Relaxed structures: P63/mmc Ti2AlN(0001) on Pm-3m YB6(111)

4 cells of Ti2AlN(0001) on 1 of YB6(111), with [2-1-10] along [10-1]; the film is strained by −2.9% and −2.9% in the plane and +1.8% along its normal. The learned potential PET-MAD placed the film on the substrate, for up to three pairs of terminations. DFT then relaxed up to 6 Å on each side of the interface, with the rest of the substrate held and the rest of the film rigid, and the same atoms of each slab alone.

The interface (8 Al, 30 B, 8 N, 16 Ti and 5 Y atoms), relaxed in r2SCAN+rVV10:
67
Lattice="5.7783 0 0 -2.8891 5.0042 0 0 0 38.4" pbc="T T F"
B 0.805 0.461 7.417
B 4.979 0.457 7.423
B 2.894 4.079 7.42
Y -0.009 3.337 8.006
B 2.036 1.175 8.147
B 3.747 1.173 8.148
B 2.892 2.652 8.146
B 2.888 0.673 9.603
B 2.029 2.165 9.601
B 3.75 2.163 9.603
Y 0.002 0.001 10.1
B -0.88 2.828 10.541
B 0.878 2.829 10.54
B -0.002 4.349 10.541
B -0.866 3.837 11.95
B 0.868 3.836 11.949
B 0.001 2.334 11.95
Y 2.889 1.668 12.404
B 0.001 1.004 12.899
B -2.019 4.502 12.898
B 2.019 4.501 12.897
B 0.874 0.503 14.321
B 4.904 0.503 14.318
B 2.889 3.993 14.318
Y 0.009 3.328 15.175
B 2.015 1.162 15.303
B 3.764 1.161 15.302
B 2.89 2.675 15.3
B 2.892 0.633 16.732
B 1.998 2.182 16.732
B 3.787 2.183 16.732
Y 2.878 4.991 16.926
B -0.885 2.824 17.805
B 0.893 2.825 17.803
B 0.005 4.361 17.804
Ti 2.906 1.672 19.187
Ti 0.01 1.657 19.651
Ti -1.446 4.178 19.654
Ti 1.463 4.176 19.653
N 1.488 0.855 20.732
N 4.309 0.855 20.733
N 2.898 3.298 20.733
N 0.009 3.337 20.787
Ti 2.898 0.022 21.946
Ti 1.471 2.493 21.947
Ti 4.325 2.492 21.946
Ti 0.007 0.002 21.955
Al 0.007 1.67 24.203
Al 2.896 1.67 24.203
Al -1.438 4.172 24.203
Al 1.452 4.172 24.203
Ti 0.006 0.002 26.436
Ti 2.895 0.002 26.436
Ti -1.438 2.504 26.436
Ti 1.451 2.504 26.436
N 1.451 0.837 27.63
N 4.34 0.837 27.63
N 0.006 3.339 27.63
N 2.896 3.339 27.63
Ti 0.007 1.669 28.823
Ti 2.897 1.669 28.823
Ti -1.437 4.171 28.823
Ti 1.452 4.171 28.823
Al -1.437 2.5 31.072
Al 1.452 2.5 31.072
Al -2.882 5.002 31.072
Al 0.007 5.002 31.072

The strained slab of P63/mmc Ti2AlN(0001) alone (8 Al, 8 N and 16 Ti atoms), relaxed in r2SCAN+rVV10:
32
Lattice="5.7783 0 0 -2.8891 5.0042 0 0 0 25.6" pbc="T T F"
Ti -0.011 1.68 7.053
Ti 2.878 1.68 7.053
Ti -1.456 4.182 7.053
Ti 1.433 4.182 7.053
N 1.432 0.846 8.22
N 4.321 0.846 8.22
N -0.012 3.348 8.22
N 2.877 3.348 8.22
Ti 2.876 0.013 9.412
Ti 5.766 0.013 9.412
Ti 1.432 2.515 9.412
Ti 4.321 2.515 9.412
Al -0.014 1.682 11.68
Al 2.876 1.682 11.68
Al -1.458 4.184 11.68
Al 1.431 4.184 11.68
Ti 2.875 0.014 13.913
Ti 5.764 0.014 13.913
Ti 1.43 2.516 13.913
Ti 4.319 2.516 13.913
N 1.43 0.849 15.106
N 4.319 0.849 15.106
N -0.014 3.351 15.106
N 2.875 3.351 15.106
Ti -0.013 1.681 16.3
Ti 2.876 1.681 16.3
Ti -1.458 4.183 16.3
Ti 1.431 4.183 16.3
Al 2.876 0.01 18.549
Al 5.765 0.01 18.549
Al 1.431 2.512 18.549
Al 4.32 2.512 18.549
